Relaxed structures: Cmcm NiB(010) on Cm ScAl3N4(010) [wurtzite (11-20)]

14 cells of NiB(010) on 2 of ScAl3N4(010), with [100] along [001]; the film is strained by −2.4% and −3.9% in the plane and +3.1% along its normal. The learned potential PET-MAD placed the film on the substrate, for up to three pairs of terminations. DFT then relaxed up to 6 Å on each side of the interface, with the rest of the substrate held and the rest of the film rigid, and the same atoms of each slab alone.

The interface (72 Al, 84 B, 96 N, 84 Ni and 24 Sc atoms), relaxed in r2SCAN+rVV10:
360
Lattice="5.592 0 0 0.0007 20.2223 0 0 0 43.2" pbc="T T F"
Sc 2.716 4.989 6.905
Sc 2.717 15.1 6.905
N 4.553 9.406 6.986
N 4.553 19.517 6.986
N 4.642 4.471 7.189
N 4.642 14.582 7.189
N 2.857 1.934 7.272
N 2.779 6.927 7.266
N 2.858 12.045 7.272
N 2.779 17.038 7.266
Al 3.014 0.13 7.356
Al 4.407 7.66 7.39
Al 3.014 10.241 7.356
Al 4.408 17.771 7.39
Al 4.484 2.709 7.483
Al 4.484 12.82 7.483
N 1.727 4.414 8.6
Sc 0.026 10.06 8.581
N 1.728 14.525 8.6
Sc 0.026 20.172 8.581
Al 1.829 2.548 8.726
Al 5.574 5.096 8.679
N 0.002 7.06 8.734
Al 1.869 7.601 8.722
N 2.005 9.515 8.72
Al 1.83 12.659 8.726
Al 5.574 15.207 8.679
N 0.002 17.171 8.734
Al 1.869 17.712 8.722
N 2.005 19.626 8.72
N 0.006 2.033 8.777
N 0.006 12.145 8.777
Al 2.841 0.035 10.326
N 2.82 2.008 10.331
N 4.776 4.523 10.323
Sc 2.772 5.04 10.258
N 2.784 7.117 10.346
N 4.581 9.48 10.258
Al 2.841 10.146 10.326
N 2.82 12.119 10.331
N 4.776 14.634 10.323
Sc 2.773 15.152 10.258
N 2.784 17.228 10.346
N 4.581 19.592 10.258
Al 4.686 2.615 10.367
Al 4.636 7.603 10.351
Al 4.686 12.726 10.367
Al 4.636 17.714 10.351
Sc 0.001 -0.002 11.912
N 0.002 2.079 11.912
Al 1.863 2.544 11.912
N 1.758 4.414 11.912
Al 0.037 5.108 11.912
N 0.039 7.068 11.912
Al 1.907 7.681 11.912
N 1.998 9.583 11.912
Sc 0.002 10.11 11.912
N 0.003 12.19 11.912
Al 1.863 12.656 11.912
N 1.758 14.525 11.912
Al 0.037 15.219 11.912
N 0.04 17.179 11.912
Al 1.907 17.792 11.912
N 1.998 19.694 11.912
Al 2.833 0.052 13.512
N 2.835 2.012 13.512
Al 4.702 2.625 13.512
N 4.794 4.527 13.512
Sc 2.797 5.054 13.512
N 2.799 7.134 13.512
Al 4.659 7.6 13.512
N 4.554 9.47 13.512
Al 2.833 10.163 13.512
N 2.835 12.123 13.512
Al 4.703 12.736 13.512
N 4.794 14.639 13.512
Sc 2.798 15.165 13.512
N 2.799 17.245 13.512
Al 4.659 17.711 13.512
N 4.555 19.581 13.512
Sc 0.001 -0.002 15.113
N 0.002 2.079 15.113
Al 1.863 2.544 15.113
N 1.758 4.414 15.113
Al 0.037 5.108 15.113
N 0.039 7.068 15.113
Al 1.907 7.681 15.113
N 1.998 9.583 15.113
Sc 0.002 10.11 15.113
N 0.003 12.19 15.113
Al 1.863 12.656 15.113
N 1.758 14.525 15.113
Al 0.037 15.219 15.113
N 0.04 17.179 15.113
Al 1.907 17.792 15.113
N 1.998 19.694 15.113
Al 2.833 0.052 16.714
N 2.835 2.012 16.714
Al 4.702 2.625 16.714
N 4.794 4.527 16.714
Sc 2.797 5.054 16.714
N 2.799 7.134 16.714
Al 4.659 7.6 16.714
N 4.554 9.47 16.714
Al 2.833 10.163 16.714
N 2.835 12.123 16.714
Al 4.703 12.736 16.714
N 4.794 14.639 16.714
Sc 2.798 15.165 16.714
N 2.799 17.245 16.714
Al 4.659 17.711 16.714
N 4.555 19.581 16.714
Sc 0.001 -0.002 18.315
N 0.002 2.079 18.315
Al 1.863 2.544 18.315
N 1.758 4.414 18.315
Al 0.037 5.108 18.315
N 0.039 7.068 18.315
Al 1.907 7.681 18.315
N 1.998 9.583 18.315
Sc 0.002 10.11 18.315
N 0.003 12.19 18.315
Al 1.863 12.656 18.315
N 1.758 14.525 18.315
Al 0.037 15.219 18.315
N 0.04 17.179 18.315
Al 1.907 17.792 18.315
N 1.998 19.694 18.315
Al 2.83 0.051 19.927
N 2.821 2.025 19.932
Al 4.702 2.613 19.921
N 4.796 4.523 19.925
Sc 2.79 5.02 19.947
N 2.797 7.1 19.898
Al 4.646 7.596 19.891
N 4.553 9.471 19.91
Al 2.837 10.171 19.885
N 2.831 12.135 19.899
Al 4.692 12.739 19.881
N 4.786 14.638 19.911
Sc 2.79 15.158 19.944
N 2.804 17.23 19.903
Al 4.658 17.722 19.911
N 4.57 19.6 19.947
N 1.98 9.57 21.439
N 5.586 12.162 21.444
N 5.572 2.063 21.523
Al 1.835 2.549 21.535
Al 0.033 5.112 21.525
N 0.019 7.081 21.483
Al 1.886 7.672 21.463
Sc 0 10.093 21.515
Al 1.827 12.674 21.457
Al 0.035 15.223 21.504
N 0.032 17.168 21.501
Al 1.903 17.76 21.495
N 1.99 19.668 21.512
N 1.774 4.436 21.608
N 1.765 14.538 21.589
Sc 5.579 20.191 21.602
Al 2.793 10.19 23.009
N 2.807 12.125 23.024
Al 4.652 12.679 23.009
Al 2.807 0 23.144
N 2.799 1.979 23.139
Al 4.648 2.607 23.124
N 4.775 4.525 23.134
N 2.781 7.177 23.083
Al 4.615 7.659 23.053
N 4.5 9.519 23.113
N 4.772 14.551 23.064
N 2.804 17.119 23.071
Al 4.631 17.631 23.119
Sc 2.801 5.1 23.243
N 4.524 19.499 23.211
Sc 2.804 15.064 23.266
N 0.06 7.135 24.523
Al 1.796 7.86 24.539
N 1.832 9.741 24.521
N 5.535 12.178 24.548
Al 1.755 12.457 24.544
N 0.076 16.862 24.533
Al 1.77 17.657 24.541
N 5.575 1.925 24.581
Al 1.713 2.565 24.615
Al 0.077 5.265 24.618
Al 0.092 14.99 24.618
N 1.846 19.486 24.557
N 1.707 4.407 24.79
Sc 5.444 10.121 24.785
Sc 5.536 20.142 24.851
N 1.833 14.342 24.954
Ni 2.276 10.126 26.544
Ni 5.045 12.832 26.482
Ni 2.382 15.798 26.55
Ni 5.085 16.413 26.547
Ni 2.269 19.282 26.549
Ni 5.102 1.951 26.594
Ni 2.322 4.633 26.625
Ni 5.106 7.314 26.558
Ni 2.383 13.364 26.688
Ni 2.294 1.581 26.868
Ni 5.045 4.525 26.886
Ni 2.311 7.43 26.885
B 4.104 14.627 27.033
Ni 5.065 18.812 26.968
Ni 5.048 10.351 27.094
B 1.212 17.533 27.148
B 3.36 17.536 27.086
B 3.872 0.227 27.215
B 1.049 11.743 27.248
B 3.515 11.731 27.231
B 0.584 14.645 27.164
B 0.722 0.212 27.329
B 0.985 3.106 27.33
B 3.597 3.104 27.27
B 0.886 5.969 27.317
B 3.693 5.98 27.286
B 0.824 8.844 27.322
B 3.745 8.839 27.29
B 0.838 13.233 28.193
B 3.754 13.25 28.217
B 0.905 16.087 28.175
B 3.698 16.061 28.153
B 0.824 1.626 28.339
B 3.772 1.624 28.295
B 0.951 4.526 28.332
B 3.6 4.527 28.342
B 0.815 7.414 28.328
B 3.789 7.416 28.315
B 1.01 10.324 28.34
B 3.52 10.323 28.338
B 0.965 18.929 28.316
B 3.579 18.941 28.275
Ni 2.293 0.181 28.932
Ni 5.074 3.081 28.942
Ni 5.08 11.834 28.942
Ni 2.279 11.868 28.929
Ni 2.262 14.657 28.88
Ni 5.07 14.693 28.91
Ni 2.3 17.447 28.915
Ni 5.072 17.439 28.934
Ni 5.061 0.133 28.977
Ni 2.294 3.04 28.964
Ni 5.08 5.944 28.96
Ni 2.284 5.996 28.951
Ni 2.283 8.83 28.959
Ni 5.079 8.879 28.996
Ni 0.875 1.625 30.466
Ni 3.688 1.623 30.466
Ni 0.896 4.518 30.464
Ni 3.671 4.519 30.467
Ni 0.874 7.412 30.477
Ni 3.692 7.411 30.475
Ni 0.9 10.332 30.462
Ni 3.662 10.335 30.459
Ni 0.875 13.224 30.467
Ni 3.685 13.229 30.46
Ni 0.889 16.071 30.472
Ni 3.674 16.063 30.472
Ni 0.9 18.942 30.456
Ni 3.663 18.941 30.458
B 5.076 11.758 31.046
B 2.279 14.638 31.033
B 5.076 17.518 31.037
B 2.283 0.187 31.052
B 5.075 0.179 31.068
B 2.283 3.073 31.067
B 5.078 3.08 31.056
B 2.282 5.972 31.06
B 5.079 5.965 31.066
B 2.283 8.862 31.06
B 5.076 8.869 31.069
B 2.283 11.769 31.064
B 5.078 14.646 31.069
B 2.285 17.514 31.068
B 2.282 1.637 32.089
B 5.078 1.637 32.089
B 2.282 4.526 32.089
B 5.078 4.526 32.089
B 2.282 7.415 32.089
B 5.078 7.415 32.089
B 2.282 10.304 32.089
B 5.078 10.304 32.089
B 2.283 13.193 32.089
B 5.079 13.193 32.089
B 2.283 16.081 32.089
B 5.079 16.081 32.089
B 2.283 18.97 32.089
B 5.079 18.97 32.089
Ni 0.883 0.193 32.673
Ni 3.679 0.193 32.673
Ni 0.883 3.082 32.673
Ni 3.679 3.082 32.673
Ni 0.883 5.971 32.673
Ni 3.679 5.971 32.673
Ni 0.883 8.86 32.673
Ni 3.679 8.86 32.673
Ni 0.883 11.749 32.673
Ni 3.679 11.749 32.673
Ni 0.883 14.637 32.673
Ni 3.679 14.637 32.673
Ni 0.883 17.526 32.673
Ni 3.679 17.526 32.673
Ni 2.281 1.637 34.194
Ni 5.077 1.637 34.194
Ni 2.282 4.526 34.194
Ni 5.078 4.526 34.194
Ni 2.282 7.415 34.194
Ni 5.078 7.415 34.194
Ni 2.282 10.304 34.194
Ni 5.078 10.304 34.194
Ni 2.282 13.193 34.194
Ni 5.078 13.193 34.194
Ni 2.282 16.082 34.194
Ni 5.078 16.082 34.194
Ni 2.282 18.971 34.194
Ni 5.078 18.971 34.194
B 0.885 0.194 34.819
B 3.681 0.194 34.819
B 0.885 3.083 34.819
B 3.681 3.083 34.819
B 0.885 5.971 34.819
B 3.681 5.971 34.819
B 0.885 8.86 34.819
B 3.681 8.86 34.819
B 0.885 11.749 34.819
B 3.681 11.749 34.819
B 0.885 14.638 34.819
B 3.681 14.638 34.819
B 0.885 17.527 34.819
B 3.681 17.527 34.819
B 0.885 1.638 35.875
B 3.681 1.638 35.875
B 0.885 4.527 35.875
B 3.681 4.527 35.875
B 0.885 7.416 35.875
B 3.681 7.416 35.875
B 0.885 10.305 35.875
B 3.681 10.305 35.875
B 0.885 13.194 35.875
B 3.681 13.194 35.875
B 0.885 16.083 35.875
B 3.682 16.083 35.875
B 0.886 18.972 35.875
B 3.682 18.972 35.875
Ni 2.284 0.195 36.329
Ni 5.08 0.195 36.329
Ni 2.284 3.084 36.329
Ni 5.08 3.084 36.329
Ni 2.284 5.973 36.329
Ni 5.08 5.973 36.329
Ni 2.284 8.861 36.329
Ni 5.08 8.861 36.329
Ni 2.284 11.75 36.329
Ni 5.08 11.75 36.329
Ni 2.284 14.639 36.329
Ni 5.08 14.639 36.329
Ni 2.284 17.528 36.329
Ni 5.08 17.528 36.329

The strained slab of Cmcm NiB(010) alone (84 B and 84 Ni atoms), relaxed in r2SCAN+rVV10:
168
Lattice="5.592 0 0 0.0007 20.2223 0 0 0 23.04" pbc="T T F"
Ni 2.281 1.644 6.752
Ni 5.077 1.644 6.752
Ni 2.281 4.533 6.752
Ni 5.077 4.533 6.752
Ni 2.281 7.422 6.752
Ni 5.077 7.422 6.752
Ni 2.281 10.311 6.752
Ni 5.077 10.311 6.752
Ni 2.281 13.2 6.752
Ni 5.077 13.2 6.752
Ni 2.281 16.089 6.752
Ni 5.077 16.089 6.752
Ni 2.281 18.978 6.752
Ni 5.077 18.978 6.752
B 0.883 0.2 7.198
B 3.679 0.2 7.198
B 0.883 3.088 7.198
B 3.679 3.088 7.198
B 0.883 5.977 7.198
B 3.679 5.977 7.198
B 0.883 8.866 7.198
B 3.679 8.866 7.198
B 0.883 11.755 7.198
B 3.679 11.755 7.198
B 0.883 14.644 7.198
B 3.679 14.644 7.198
B 0.883 17.533 7.198
B 3.679 17.533 7.198
B 0.883 1.644 8.263
B 3.679 1.644 8.263
B 0.883 4.533 8.263
B 3.679 4.533 8.263
B 0.883 7.422 8.263
B 3.679 7.422 8.263
B 0.883 10.311 8.263
B 3.679 10.311 8.263
B 0.883 13.2 8.263
B 3.679 13.2 8.263
B 0.883 16.088 8.263
B 3.679 16.088 8.263
B 0.883 18.977 8.263
B 3.679 18.977 8.263
Ni 2.281 0.199 8.901
Ni 5.077 0.199 8.901
Ni 2.281 3.088 8.901
Ni 5.077 3.088 8.901
Ni 2.281 5.977 8.901
Ni 5.077 5.977 8.901
Ni 2.281 8.866 8.901
Ni 5.077 8.866 8.901
Ni 2.281 11.755 8.901
Ni 5.077 11.755 8.901
Ni 2.281 14.644 8.901
Ni 5.077 14.644 8.901
Ni 2.281 17.533 8.901
Ni 5.077 17.533 8.901
Ni 0.883 1.644 10.413
Ni 3.679 1.644 10.413
Ni 0.883 4.532 10.413
Ni 3.679 4.532 10.413
Ni 0.883 7.421 10.413
Ni 3.679 7.421 10.413
Ni 0.883 10.31 10.413
Ni 3.679 10.31 10.413
Ni 0.884 13.199 10.413
Ni 3.68 13.199 10.413
Ni 0.884 16.088 10.413
Ni 3.68 16.088 10.413
Ni 0.884 18.977 10.413
Ni 3.68 18.977 10.413
B 2.281 0.199 11.002
B 5.077 0.199 11.002
B 2.281 3.088 11.002
B 5.077 3.088 11.002
B 2.281 5.977 11.002
B 5.077 5.977 11.002
B 2.281 8.866 11.002
B 5.077 8.866 11.002
B 2.281 11.755 11.002
B 5.077 11.755 11.002
B 2.281 14.643 11.002
B 5.077 14.643 11.002
B 2.281 17.532 11.002
B 5.077 17.532 11.002
B 2.281 1.643 12.031
B 5.077 1.643 12.031
B 2.281 4.532 12.031
B 5.077 4.532 12.031
B 2.282 7.421 12.031
B 5.078 7.421 12.031
B 2.282 10.31 12.031
B 5.078 10.31 12.031
B 2.282 13.199 12.031
B 5.078 13.199 12.031
B 2.282 16.088 12.031
B 5.078 16.088 12.031
B 2.282 18.977 12.031
B 5.078 18.977 12.031
Ni 0.882 0.2 12.616
Ni 3.678 0.2 12.616
Ni 0.882 3.088 12.616
Ni 3.678 3.088 12.616
Ni 0.882 5.977 12.616
Ni 3.678 5.977 12.616
Ni 0.882 8.866 12.616
Ni 3.678 8.866 12.616
Ni 0.882 11.755 12.616
Ni 3.679 11.755 12.616
Ni 0.883 14.644 12.616
Ni 3.679 14.644 12.616
Ni 0.883 17.533 12.616
Ni 3.679 17.533 12.616
Ni 2.281 1.644 14.137
Ni 5.077 1.644 14.137
Ni 2.281 4.533 14.137
Ni 5.077 4.533 14.137
Ni 2.281 7.422 14.137
Ni 5.077 7.422 14.137
Ni 2.281 10.31 14.137
Ni 5.077 10.31 14.137
Ni 2.281 13.199 14.137
Ni 5.077 13.199 14.137
Ni 2.281 16.088 14.137
Ni 5.077 16.088 14.137
Ni 2.281 18.977 14.137
Ni 5.077 18.977 14.137
B 0.884 0.2 14.761
B 3.68 0.2 14.761
B 0.884 3.089 14.761
B 3.68 3.089 14.761
B 0.884 5.978 14.761
B 3.68 5.978 14.761
B 0.884 8.867 14.761
B 3.68 8.867 14.761
B 0.884 11.756 14.761
B 3.68 11.756 14.761
B 0.884 14.645 14.761
B 3.68 14.645 14.761
B 0.885 17.534 14.761
B 3.681 17.534 14.761
B 0.884 1.645 15.817
B 3.68 1.645 15.817
B 0.884 4.534 15.817
B 3.68 4.534 15.817
B 0.884 7.423 15.817
B 3.68 7.423 15.817
B 0.885 10.311 15.817
B 3.681 10.311 15.817
B 0.885 13.2 15.817
B 3.681 13.2 15.817
B 0.885 16.089 15.817
B 3.681 16.089 15.817
B 0.885 18.978 15.817
B 3.681 18.978 15.817
Ni 2.283 0.201 16.272
Ni 5.079 0.201 16.272
Ni 2.283 3.09 16.272
Ni 5.079 3.09 16.272
Ni 2.283 5.979 16.272
Ni 5.079 5.979 16.272
Ni 2.283 8.868 16.272
Ni 5.079 8.868 16.272
Ni 2.283 11.757 16.272
Ni 5.079 11.757 16.272
Ni 2.283 14.646 16.272
Ni 5.079 14.646 16.272
Ni 2.284 17.535 16.272
Ni 5.08 17.535 16.272
